Relaxed surfaces of Ca7Cu6AgO12Cl4 (P1)

Miller indices refer to the conventional cell with roughly a = 5.4 Å, b = 5.4 Å, c = 14.0 Å, alpha = 78.8°, beta = 90.0°, gamma = 90.0°. A slab's termination, or an adsorbate's site, needn't be the most stable one. Unless it was free, the lattice is the bulk crystal's, which may come from another functional.

A (001) slab (1 Ag, 7 Ca, 4 Cl, 6 Cu and 12 O atoms, net moment 0.7 μB), relaxed in r2SCAN+rVV10 with the first 10 atoms held:
30
Lattice="5.452 0 0 0.0109 5.4687 0 0 0 26.8707" pbc="T T F"
Ca 0.074 2.613 11.736
Ca 2.94 5.448 12.05
O 1.491 4.015 13.346
O 1.522 1.3 13.541
O 4.253 1.325 13.541
Cu 2.871 2.682 13.488
O 4.236 4.05 13.54
Cu 0.167 5.406 13.49
Ca 0.161 2.679 14.981
Ca 2.898 5.431 15.078
Cl 4.863 4.952 7.101
Cl 2.283 2.116 7.285
Cu 0.594 3.338 7.932
Ca 2.822 5.378 8.843
O 1.142 3.903 9.691
Ag 2.735 2.592 10.224
Cu 0.034 5.309 10.233
O 1.483 0.923 10.499
O 4.253 1.189 10.459
O 4.045 4.166 10.461
O 4.247 1.318 16.645
Cu 2.888 2.687 16.58
O 1.526 4.053 16.591
Cu 0.167 5.421 16.58
O 1.527 1.314 16.653
O 4.248 4.059 16.654
Ca 0.161 2.686 18.126
Ca 2.895 5.423 18.168
Cl 2.881 2.694 19.368
Cl 0.174 5.415 19.368
